Relaxed crystal structures

TaMo3N6 (P63/mcm), relaxed in r2SCAN:
{"group": "P6_3/mcm", "cell": {"a": 4.997, "c": 10.258}, "sites": [["Ta", "2b", 0, 0, 0], ["Mo", "6g", 0.3453, 0, 0.25], ["N", "12k", 0.6778, 0, 0.1289]]}

BeMo2N4 (P63/mmc), relaxed in r2SCAN:
{"group": "P6_3/mmc", "cell": {"a": 5.772, "c": 9.909}, "sites": [["Be", "4f", "1/3", "2/3", 0.0396], ["Mo", "2b", 0, 0, 0.25], ["Mo", "6h", 0.5025, 0.005, 0.25], ["N", "4f", "1/3", "2/3", 0.6261], ["N", "12k", 0.1752, 0.3504, 0.1277]]}

BeMoN2 (P63mc), relaxed in r2SCAN:
{"group": "P6_3mc", "cell": {"a": 2.842, "c": 10.048}, "sites": [["Mo", "2a", 0, 0, 0.25], ["N", "2b", "1/3", "2/3", 0.1112], ["N", "2b", "1/3", "2/3", 0.3729], ["Be", "2b", "1/3", "2/3", 0.5339]]}

Re2Pt4N (P63/mmc), relaxed in r2SCAN:
{"group": "P6_3/mmc", "cell": {"a": 2.791, "c": 28.283}, "sites": [["Pt", "4f", "1/3", "2/3", 0.041], ["Pt", "4e", 0, 0, 0.1226], ["Re", "4f", "1/3", "2/3", 0.6996], ["N", "2b", 0, 0, 0.25]]}

Re2N (P63/mmc), relaxed in r2SCAN:
{"group": "P6_3/mmc", "cell": {"a": 2.839, "c": 9.808}, "sites": [["Re", "4f", "1/3", "2/3", 0.1054], ["N", "2d", "1/3", "2/3", 0.75]]}

Re4IrN (P-6m2), relaxed in r2SCAN:
{"group": "P-6m2", "cell": {"a": 2.796, "c": 11.474}, "sites": [["N", "1c", "1/3", "2/3", 0], ["Re", "2g", 0, 0, 0.1239], ["Re", "2h", "1/3", "2/3", 0.3073], ["Ir", "1b", 0, 0, 0.5]]}

Re4OsN (P-6m2), relaxed in r2SCAN:
{"group": "P-6m2", "cell": {"a": 2.795, "c": 11.473}, "sites": [["N", "1c", "1/3", "2/3", 0], ["Re", "2g", 0, 0, 0.1238], ["Re", "2h", "1/3", "2/3", 0.3096], ["Os", "1b", 0, 0, 0.5]]}

CrRe2N2 (Pbcm), relaxed in r2SCAN:
{"group": "Pbcm", "cell": {"a": 2.822, "b": 4.91, "c": 15.156}, "sites": [["Cr", "4d", 0.1909, 0.1053, 0.25], ["Re", "8e", 0.2509, 0.0837, 0.0691], ["N", "8e", 0.2513, 0.0834, 0.6584]]}

CrRe2N2 (P63/mmc), no spin, relaxed in r2SCAN:
{"group": "P6_3/mmc", "cell": {"a": 2.794, "c": 14.936}, "sites": [["Cr", "2c", "1/3", "2/3", 0.25], ["Re", "4f", "1/3", "2/3", 0.0702], ["N", "4f", "1/3", "2/3", 0.6656]]}

PtMo2N3 (P-6m2), relaxed in r2SCAN:
{"group": "P-6m2", "cell": {"a": 2.852, "c": 9.289}, "sites": [["Pt", "1a", 0, 0, 0], ["N", "2g", 0, 0, 0.2159], ["Mo", "2h", "1/3", "2/3", 0.3487], ["N", "1b", 0, 0, 0.5]]}

V3Re4N5 (P-6m2), relaxed in r2SCAN:
{"group": "P-6m2", "cell": {"a": 2.793, "c": 17.727}, "sites": [["N", "1c", "1/3", "2/3", 0], ["Re", "2g", 0, 0, 0.0809], ["Re", "2h", "1/3", "2/3", 0.1984], ["N", "2g", 0, 0, 0.2795], ["V", "2h", "1/3", "2/3", 0.3525], ["N", "2g", 0, 0, 0.4261], ["V", "1d", "1/3", "2/3", 0.5]]}

V3Re4N5 (P-6m2), relaxed in PBEsol:
{"group": "P-6m2", "cell": {"a": 2.78, "c": 17.655}, "sites": [["N", "1c", "1/3", "2/3", 0], ["Re", "2g", 0, 0, 0.0807], ["Re", "2h", "1/3", "2/3", 0.1989], ["N", "2g", 0, 0, 0.28], ["V", "2h", "1/3", "2/3", 0.3527], ["N", "2g", 0, 0, 0.4263], ["V", "1d", "1/3", "2/3", 0.5]]}

V2ReN3 (P-6m2), relaxed in r2SCAN:
{"group": "P-6m2", "cell": {"a": 2.771, "c": 8.12}, "sites": [["Re", "1a", 0, 0, 0], ["N", "2h", "1/3", "2/3", 0.1772], ["V", "2g", 0, 0, 0.3384], ["N", "1d", "1/3", "2/3", 0.5]]}

ReN (P-6m2), relaxed in r2SCAN:
{"group": "P-6m2", "cell": {"a": 2.761, "c": 3.013}, "sites": [["Re", "1a", 0, 0, 0], ["N", "1d", "1/3", "2/3", 0.5]]}
